Relaxed structures: P-3m1 Ta2C(01-11) on R-3m LaCuO2(01-12)

4 cells of Ta2C(01-11) on 3 of LaCuO2(01-12), with [2-1-10] along [01-1-1]; the film is strained by +2.3% and −2.4% in the plane and −0.1% along its normal. The learned potential PET-MAD placed the film on the substrate, for up to three pairs of terminations. DFT then relaxed up to 6 Å on each side of the interface, with the rest of the substrate held and the rest of the film rigid, and the same atoms of each slab alone.

The interface (20 C, 18 Cu, 18 La, 36 O and 40 Ta atoms), relaxed in r2SCAN+rVV10:
132
Lattice="0 6.0539 0 -11.4957 0 0 0 0 43.2" pbc="T T F"
O -11.492 4.649 7.583
O -7.66 4.649 7.583
O -3.828 4.649 7.583
La -9.576 5.849 8.067
La -5.744 5.849 8.067
La -1.912 5.849 8.067
Cu -11.489 2.964 8.158
Cu -7.657 2.964 8.158
Cu -3.825 2.964 8.158
O -11.491 1.242 8.662
O -7.659 1.242 8.662
O -3.827 1.242 8.662
O -9.575 5.856 10.416
O -5.743 5.856 10.416
O -1.911 5.856 10.416
La -7.663 1.182 11.06
La -3.832 1.182 11.06
La 0 1.182 11.06
Cu -9.576 4.185 11.086
Cu -5.744 4.185 11.086
Cu -1.912 4.185 11.086
O -9.579 2.508 11.731
O -5.747 2.508 11.731
O -1.915 2.508 11.731
O -7.664 1.064 13.494
O -3.832 1.064 13.494
O 0 1.064 13.494
La -9.58 2.416 14.152
La -5.748 2.416 14.152
La -1.916 2.416 14.152
Cu -7.664 5.443 14.152
Cu -3.832 5.443 14.152
Cu 0 5.443 14.152
O -7.664 3.768 14.809
O -3.832 3.768 14.809
O 0 3.768 14.809
O -9.58 2.276 16.583
O -5.748 2.276 16.583
O -1.916 2.276 16.583
Cu -9.58 0.602 17.241
Cu -5.748 0.602 17.241
Cu -1.916 0.602 17.241
La -7.664 3.629 17.241
La -3.832 3.629 17.241
La 0 3.629 17.241
O -9.58 4.981 17.898
O -5.748 4.981 17.898
O -1.916 4.981 17.898
O -7.662 3.343 19.613
O -3.791 3.407 19.66
O -0.063 3.367 19.701
Cu -7.662 1.585 19.894
Cu -3.864 1.644 19.854
Cu -0.002 1.687 20.332
La -9.545 4.667 20.311
La -1.954 4.834 20.299
O -3.977 0.035 20.618
La -5.781 4.487 20.628
O -7.651 0.005 20.728
O -11.412 0.022 21.013
O -5.818 2.646 22.568
O -9.348 4.521 22.682
O -2.166 5.146 22.69
La -4.032 1.022 22.785
La -7.657 1.064 22.889
O -5.795 5.689 22.875
La -11.351 5.507 23.33
O -9.892 1.232 23.845
Cu -5.64 3.993 24.058
Cu -2.853 4.355 24.24
Cu -8.356 4.181 24.265
O -3.006 1.226 25.019
Ta -9.855 1.303 25.75
C -5.638 1.241 26.138
C -11.372 2.784 26.114
Ta -4.078 2.761 26.057
C -5.613 4.278 26.077
C -11.368 5.815 26.089
Ta -4.096 5.786 26.099
Ta -7.144 2.758 26.345
Ta -9.845 4.297 26.267
Ta -1.392 1.27 26.384
Ta -1.358 4.274 26.439
Ta -7.147 5.793 26.361
Ta -5.41 1.261 28.394
Ta -11.152 2.756 28.409
Ta -5.425 4.281 28.377
Ta -11.155 5.83 28.387
C -1.226 1.265 28.526
C -6.972 2.769 28.516
C -1.216 4.292 28.549
C -6.971 5.799 28.52
Ta -8.547 1.256 28.683
Ta -2.8 2.771 28.704
Ta -8.521 4.281 28.733
Ta -2.797 5.809 28.706
Ta -1.012 1.271 30.716
Ta -6.76 2.785 30.716
Ta -1.012 4.298 30.716
Ta -6.76 5.811 30.716
C -8.326 1.258 30.892
C -2.578 2.771 30.892
C -8.326 4.285 30.892
C -2.578 5.798 30.892
Ta -4.142 1.243 31.072
Ta -9.89 2.756 31.072
Ta -4.142 4.27 31.072
Ta -9.89 5.783 31.072
Ta -8.088 1.254 33.091
Ta -2.34 2.768 33.091
Ta -8.088 4.281 33.091
Ta -2.34 5.795 33.091
C -3.904 1.251 33.264
C -9.652 2.764 33.264
C -3.904 4.278 33.264
C -9.652 5.791 33.264
Ta -11.208 1.247 33.366
Ta -5.46 2.76 33.366
Ta -11.208 4.274 33.366
Ta -5.46 5.787 33.366
Ta -3.797 1.247 35.387
Ta -9.545 2.76 35.387
Ta -3.797 4.274 35.387
Ta -9.545 5.787 35.387
Ta -6.788 1.245 35.63
Ta -1.04 2.759 35.63
Ta -6.788 4.272 35.63
Ta -1.04 5.785 35.63
C -11.054 1.246 35.683
C -5.306 2.76 35.683
C -11.054 4.273 35.683
C -5.306 5.787 35.683

The strained slab of P-3m1 Ta2C(01-11) alone (20 C and 40 Ta atoms), relaxed in r2SCAN+rVV10:
60
Lattice="0 6.0539 0 -11.4957 0 0 0 0 23.04" pbc="T T F"
C -5.655 1.3 6.68
C -11.403 2.814 6.68
C -5.655 4.327 6.68
C -11.403 5.841 6.68
Ta -9.885 1.3 6.762
Ta -4.138 2.814 6.762
Ta -9.885 4.327 6.762
Ta -4.138 5.841 6.762
Ta -1.41 1.3 7.016
Ta -7.158 2.814 7.016
Ta -1.41 4.327 7.016
Ta -7.158 5.841 7.016
Ta -5.455 1.301 9.014
Ta -11.203 2.814 9.014
Ta -5.455 4.328 9.014
Ta -11.203 5.841 9.014
C -1.266 1.3 9.162
C -7.013 2.813 9.162
C -1.266 4.327 9.162
C -7.013 5.84 9.162
Ta -8.579 1.298 9.343
Ta -2.831 2.811 9.343
Ta -8.579 4.325 9.343
Ta -2.831 5.838 9.343
Ta -1.045 1.308 11.345
Ta -6.793 2.822 11.345
Ta -1.045 4.335 11.345
Ta -6.793 5.848 11.345
C -8.358 1.295 11.521
C -2.611 2.808 11.521
C -8.358 4.322 11.521
C -2.611 5.835 11.521
Ta -4.175 1.28 11.701
Ta -9.923 2.793 11.701
Ta -4.175 4.307 11.701
Ta -9.923 5.82 11.701
Ta -8.12 1.291 13.72
Ta -2.372 2.804 13.72
Ta -8.12 4.318 13.72
Ta -2.372 5.831 13.72
C -3.937 1.288 13.894
C -9.685 2.801 13.894
C -3.937 4.315 13.894
C -9.685 5.828 13.894
Ta -11.241 1.284 13.995
Ta -5.493 2.797 13.995
Ta -11.241 4.311 13.995
Ta -5.493 5.824 13.995
Ta -3.83 1.284 16.016
Ta -9.578 2.797 16.016
Ta -3.83 4.311 16.016
Ta -9.578 5.824 16.016
C -11.086 1.283 16.312
Ta -6.821 1.282 16.259
C -5.339 2.797 16.312
Ta -1.073 2.795 16.259
C -11.086 4.31 16.312
Ta -6.821 4.309 16.259
C -5.339 5.824 16.312
Ta -1.073 5.822 16.259
